Relaxed surfaces of CaV3O7 (Pnma)

Miller indices refer to the conventional cell with roughly a = 10.4 Å, b = 10.4 Å, c = 5.3 Å. A slab's termination, or an adsorbate's site, needn't be the most stable one. Unless it was free, the lattice is the bulk crystal's, which may come from another functional.

A (100) slab with H added as an adsorbate (4 Ca, 1 H, 28 O and 12 V atoms, net moment 1 μB), relaxed in r2SCAN+U with the first 11 atoms held:
45
Lattice="5.2749 0 0 0 10.3444 0 0 0 27.2567" pbc="T T F"
Ca 4.256 7.758 6.945
O 3.764 5.736 7.519
O 3.765 9.779 7.522
O 1.095 7.759 7.707
V 3.748 5.331 9.14
V 3.75 10.184 9.143
V 1.131 7.758 9.376
O 2.511 1.208 9.56
O 4.955 1.209 9.636
O 2.51 3.963 9.557
O 4.954 3.963 9.636
O 2.377 6.43 10.032
O 5.146 6.431 10.005
O 2.378 9.085 10.032
O 5.147 9.084 10.009
V 3.732 2.586 10.244
V 1.114 0.234 10.458
V 1.112 4.939 10.454
Ca 3.831 7.754 11.549
O 3.802 2.586 11.872
O 1.053 0.666 12.015
O 1.043 4.519 12.014
O 3.472 5.832 12.765
O 3.506 9.668 12.761
O 0.583 7.757 12.925
Ca 0.664 2.592 13.215
V 3.298 5.364 14.303
V 3.418 10.117 14.315
V 0.703 7.795 14.548
O 2.158 1.228 14.722
O 4.674 1.252 14.749
O 2.142 3.846 14.704
O 4.597 3.954 14.732
O 1.857 6.367 15.11
O 1.974 9.116 15.132
O 4.792 9.146 15.277
V 3.377 2.575 15.399
O 4.535 6.543 15.379
V 0.783 0.187 15.647
V 0.73 4.924 15.677
H 3.961 7.133 15.893
O 3.423 2.538 17.057
O 0.814 0.593 17.251
O 0.734 4.484 17.388
Ca 0.195 2.593 17.994

A (100) slab with H added as an adsorbate (4 Ca, 1 H, 28 O and 12 V atoms, net moment 1 μB), relaxed in r2SCAN+U with the first 11 atoms held:
45
Lattice="5.2749 0 0 0 10.3444 0 0 0 27.2567" pbc="T T F"
Ca 4.256 7.758 6.945
O 3.764 5.736 7.519
O 3.765 9.779 7.522
O 1.095 7.759 7.707
V 3.748 5.331 9.14
V 3.75 10.184 9.143
V 1.131 7.758 9.376
O 2.511 1.208 9.56
O 4.955 1.209 9.636
O 2.51 3.963 9.557
O 4.954 3.963 9.636
O 2.375 6.425 10.029
O 5.144 6.436 10.013
O 2.374 9.09 10.027
O 5.145 9.078 10.016
V 3.714 2.585 10.238
V 1.122 0.234 10.462
V 1.122 4.936 10.459
Ca 3.696 7.756 11.552
O 3.621 2.587 11.864
O 1.211 0.661 12.02
O 1.212 4.509 12.017
O 4.078 5.854 12.79
O 4.054 9.663 12.771
O 1.704 7.765 12.953
Ca 1.589 2.588 13.23
V 4.25 5.368 14.325
V 4.139 10.113 14.325
V 1.581 7.792 14.574
O 0.113 1.233 14.747
O 2.876 1.243 14.742
O 0.12 3.841 14.734
O 2.942 3.955 14.733
O 0.424 6.364 15.126
O 0.313 9.118 15.148
O 2.772 9.144 15.294
V 4.141 2.572 15.409
O 3.02 6.543 15.416
V 1.506 0.185 15.658
V 1.55 4.92 15.699
H 3.58 7.138 15.937
O 4.171 2.546 17.067
O 1.479 0.587 17.264
O 1.534 4.506 17.417
Ca 0.949 2.609 17.996

A (100) slab with H added as an adsorbate (4 Ca, 1 H, 28 O and 12 V atoms, net moment 1 μB), relaxed in r2SCAN+U with the first 11 atoms held:
45
Lattice="5.2749 0 0 0 10.3444 0 0 0 27.2567" pbc="T T F"
Ca 4.256 7.758 6.945
O 3.764 5.736 7.519
O 3.765 9.779 7.522
O 1.095 7.759 7.707
V 3.748 5.331 9.14
V 3.75 10.184 9.143
V 1.131 7.758 9.376
O 2.511 1.208 9.56
O 4.955 1.209 9.636
O 2.51 3.963 9.557
O 4.954 3.963 9.636
O 2.374 6.425 10.022
O 5.144 6.437 10.004
O 2.375 9.093 10.025
O 5.144 9.081 10.013
V 3.715 2.585 10.235
V 1.121 0.232 10.459
V 1.12 4.94 10.456
Ca 3.684 7.76 11.551
O 3.628 2.577 11.864
O 1.208 0.657 12.02
O 1.209 4.508 12.014
O 4.021 5.81 12.693
O 4.037 9.695 12.734
O 1.583 7.76 12.856
Ca 1.587 2.583 13.198
V 4.111 5.391 14.255
V 4.124 10.107 14.296
V 1.494 7.743 14.485
O 0.11 3.895 14.701
O 2.929 3.872 14.715
O 2.888 1.238 14.765
O 0.117 1.251 14.756
O 0.206 6.415 15.12
O 2.697 6.369 15.126
O 0.278 9.132 15.127
O 2.716 9.117 15.163
V 4.14 2.593 15.365
V 1.499 0.137 15.617
V 1.46 5.023 15.573
O 4.166 2.689 17.065
O 1.49 0.49 17.262
H 2.813 4.003 17.33
O 1.882 4.292 17.353
Ca 0.88 2.419 17.924

A (100) slab with H added as an adsorbate (4 Ca, 1 H, 28 O and 12 V atoms, net moment 1 μB), relaxed in r2SCAN+U with the first 11 atoms held:
45
Lattice="5.2749 0 0 0 10.3444 0 0 0 27.2567" pbc="T T F"
Ca 4.256 7.758 6.945
O 3.764 5.736 7.519
O 3.765 9.779 7.522
O 1.095 7.759 7.707
V 3.748 5.331 9.14
V 3.75 10.184 9.143
V 1.131 7.758 9.376
O 2.511 1.208 9.56
O 4.955 1.209 9.636
O 2.51 3.963 9.557
O 4.954 3.963 9.636
O 2.375 6.425 10.028
O 5.144 6.437 10.006
O 2.375 9.093 10.028
O 5.144 9.081 10.012
V 3.716 2.586 10.24
V 1.121 0.232 10.456
V 1.12 4.937 10.457
Ca 3.68 7.773 11.565
O 3.639 2.578 11.871
O 1.217 0.653 12.014
O 1.207 4.489 12.007
O 4.089 5.889 12.765
O 4.16 9.617 12.825
O 1.684 7.754 12.972
Ca 1.587 2.563 13.209
V 4.147 5.422 14.313
V 4.226 10.055 14.382
V 1.596 7.733 14.6
O 2.939 1.189 14.713
O 0.11 3.914 14.707
O 2.827 3.983 14.651
O 0.218 1.193 14.87
O 0.334 6.353 15.177
O 0.381 9.09 15.249
V 4.123 2.586 15.263
O 2.776 6.356 15.299
O 2.829 9.092 15.273
V 1.53 4.968 15.622
V 1.596 0.124 15.694
O 3.942 2.898 17.156
O 1.618 4.411 17.233
O 1.58 0.563 17.317
H 3.303 3.629 17.293
Ca 0.766 2.497 17.788

A (100) slab (4 Ca, 28 O and 12 V atoms), relaxed in r2SCAN+U with the first 11 atoms held:
44
Lattice="5.2749 0 0 0 10.3444 0 0 0 27.2567" pbc="T T F"
Ca 4.256 7.758 6.945
O 3.764 5.736 7.519
O 3.765 9.779 7.522
O 1.095 7.759 7.707
V 3.748 5.331 9.14
V 3.75 10.184 9.143
V 1.131 7.758 9.376
O 2.511 1.208 9.56
O 4.955 1.209 9.636
O 2.51 3.963 9.557
O 4.954 3.963 9.636
O 2.374 6.424 10.025
O 5.144 6.436 10.007
O 2.375 9.092 10.024
O 5.144 9.079 10.011
V 3.714 2.586 10.237
V 1.121 0.232 10.458
V 1.12 4.939 10.457
Ca 3.686 7.758 11.555
O 3.624 2.586 11.866
O 1.208 0.66 12.017
O 1.208 4.512 12.015
O 4.048 5.831 12.741
O 4.048 9.685 12.741
O 1.631 7.758 12.89
Ca 1.571 2.586 13.202
V 4.136 5.405 14.3
V 4.135 10.112 14.299
V 1.541 7.759 14.518
O 0.112 1.264 14.747
O 2.882 1.253 14.735
O 2.883 3.92 14.733
O 0.113 3.908 14.751
O 0.302 6.381 15.12
O 0.301 9.135 15.121
O 2.746 6.382 15.197
O 2.744 9.136 15.196
V 4.126 2.586 15.383
V 1.507 0.159 15.616
V 1.508 5.014 15.617
O 4.163 2.585 17.052
O 1.491 0.564 17.236
O 1.494 4.61 17.237
Ca 1.001 2.587 17.812
